Relaxed surfaces of PmAl3 (P63/mmc)

Miller indices refer to the conventional cell with roughly a = 6.5 Å, c = 4.6 Å. A slab's termination, or an adsorbate's site, needn't be the most stable one. Unless it was free, the lattice is the bulk crystal's, which may come from another functional.

A (10-10) slab (18 Al and 6 Pm atoms), relaxed in r2SCAN:
24
Lattice="4.5847 0 0 0 6.4624 0 0 0 30.4043" pbc="T T F"
Pm 1.146 3.231 7.889
Al 1.146 0 8.023
Al 3.439 1.368 8.778
Al 3.439 5.095 8.778
Al 1.146 1.376 10.412
Al 1.146 5.087 10.412
Al 3.439 0 11.152
Pm 3.439 3.231 11.501
Pm 1.146 0 13.328
Al 1.146 3.231 13.623
Al 3.439 1.855 14.41
Al 3.439 4.608 14.41
Al 1.146 1.855 15.994
Al 1.146 4.608 15.994
Al 3.439 3.231 16.781
Pm 3.439 0 17.076
Pm 1.146 3.231 18.903
Al 1.146 0 19.253
Al 3.439 1.376 19.992
Al 3.439 5.087 19.992
Al 1.146 1.368 21.627
Al 1.146 5.095 21.627
Al 3.439 0 22.381
Pm 3.439 3.231 22.515

A (0001) slab (18 Al and 6 Pm atoms), relaxed in r2SCAN:
24
Lattice="6.4624 0 0 -3.2312 5.5966 0 0 0 26.9418" pbc="T T F"
Al 1.395 0.805 7.77
Al 5.068 0.805 7.77
Pm 0 3.731 7.833
Al 3.231 3.986 7.77
Al 0 1.585 10.043
Al -1.859 4.804 10.043
Al 1.859 4.804 10.043
Pm 3.231 1.866 10.058
Al 1.37 0.791 12.336
Al 5.092 0.791 12.336
Pm 0 3.731 12.306
Al 3.231 4.014 12.336
Al 0 1.582 14.606
Pm 3.231 1.866 14.635
Al -1.861 4.805 14.606
Al 1.861 4.805 14.606
Al 1.372 0.792 16.899
Al 5.09 0.792 16.899
Pm 0 3.731 16.884
Al 3.231 4.012 16.899
Pm 3.231 1.866 19.108
Al 0 1.61 19.171
Al -1.837 4.791 19.171
Al 1.837 4.791 19.171

A (20-21) slab (30 Al and 10 Pm atoms), relaxed in r2SCAN:
40
Lattice="6.4624 0 0 3.2312 10.7425 0 0 0 25.9217" pbc="T T F"
Al 3.231 1.337 7.645
Pm 6.462 0.958 8.022
Al 4.651 6.231 8.158
Al 8.274 6.231 8.158
Al 1.841 3.51 8.305
Al 4.622 3.51 8.305
Pm 6.462 8.827 8.392
Al 3.231 8.55 8.49
Al 3.231 4.987 10.204
Pm 6.462 4.878 10.432
Al 4.597 10.178 10.455
Al 8.328 10.178 10.455
Al 4.613 7.391 10.629
Al 8.312 7.391 10.629
Pm 3.231 1.927 10.852
Al 6.462 1.805 10.99
Al 3.231 8.904 12.47
Pm 6.462 8.788 12.715
Al 1.368 3.357 12.905
Al 5.095 3.357 12.905
Al 1.368 0.557 13.017
Al 5.095 0.557 13.017
Pm 3.231 5.868 13.207
Al 6.462 5.751 13.452
Al 6.462 2.108 14.932
Pm 3.231 1.987 15.069
Al 5.081 7.265 15.293
Al 7.844 7.265 15.293
Al 1.366 4.478 15.466
Al 5.096 4.478 15.466
Pm 3.231 9.777 15.489
Al 6.462 9.669 15.718
Al 6.462 6.106 17.431
Pm 3.231 5.829 17.529
Al 1.841 0.404 17.616
Al 4.622 0.404 17.616
Al 5.043 8.425 17.763
Al 7.882 8.425 17.763
Pm 6.462 2.955 17.899
Al 3.231 2.576 18.277

A (10-11) slab (18 Al and 6 Pm atoms), relaxed in r2SCAN:
24
Lattice="6.4624 0 0 3.2312 7.2348 0 0 0 25.347" pbc="T T F"
Al 4.614 7.077 7.909
Al 8.311 7.077 7.909
Pm 3.231 2.075 8.885
Al 6.462 1.909 8.962
Al 3.231 5.201 9.213
Pm 6.462 5.024 9.455
Al 1.381 0.053 10.56
Al 5.081 0.053 10.56
Al 1.364 2.768 11.285
Al 5.098 2.768 11.285
Pm 3.231 5.027 12.385
Al 6.462 4.895 12.549
Al 6.462 0.915 12.798
Pm 3.231 0.784 12.962
Al 1.364 3.043 14.062
Al 5.098 3.043 14.062
Al 5.081 5.758 14.787
Al 7.844 5.758 14.787
Pm 6.462 0.787 15.892
Al 3.231 0.61 16.134
Al 6.462 3.902 16.385
Pm 3.231 3.736 16.462
Al 5.08 5.969 17.438
Al 7.845 5.969 17.438

A (30-31) slab (36 Al and 12 Pm atoms), relaxed in r2SCAN:
48
Lattice="6.4624 0 0 3.2312 14.8492 0 0 0 24.9838" pbc="T T F"
Pm 6.462 12.211 7.857
Al 4.621 9.76 7.983
Al 8.304 9.76 7.983
Al 3.231 12.118 7.985
Al 3.231 4.877 8.275
Al 1.838 7.123 8.602
Al 4.624 7.123 8.602
Pm 6.462 4.602 8.659
Pm 3.231 1.818 9.423
Al 4.608 14.059 9.488
Al 8.317 14.059 9.488
Al 6.462 1.622 9.597
Al 3.231 8.895 10.206
Al 4.616 11.316 10.242
Al 8.309 11.316 10.242
Pm 6.462 8.837 10.448
Al 1.37 3.493 11.278
Al 5.092 3.493 11.278
Pm 3.231 6.011 11.355
Al 6.462 5.918 11.478
Al 3.231 13.172 11.684
Al 1.372 0.768 11.824
Al 5.09 0.768 11.824
Pm 6.462 13.062 12.016
Pm 3.231 10.281 12.968
Al 5.09 7.725 13.159
Al 7.835 7.725 13.159
Al 6.462 10.171 13.3
Al 6.462 2.575 13.506
Pm 3.231 2.482 13.629
Al 1.37 5 13.706
Al 5.092 5 13.706
Pm 3.231 14.506 14.536
Al 5.078 12.027 14.741
Al 7.847 12.027 14.741
Al 6.462 14.448 14.778
Al 6.462 6.871 15.387
Al 5.085 9.283 15.496
Al 7.839 9.283 15.496
Pm 3.231 6.676 15.56
Pm 6.462 3.891 16.325
Al 1.838 1.37 16.382
Al 4.624 1.37 16.382
Al 3.231 3.616 16.709
Al 6.462 11.225 16.999
Al 5.073 13.583 17.001
Al 7.852 13.583 17.001
Pm 3.231 11.131 17.127
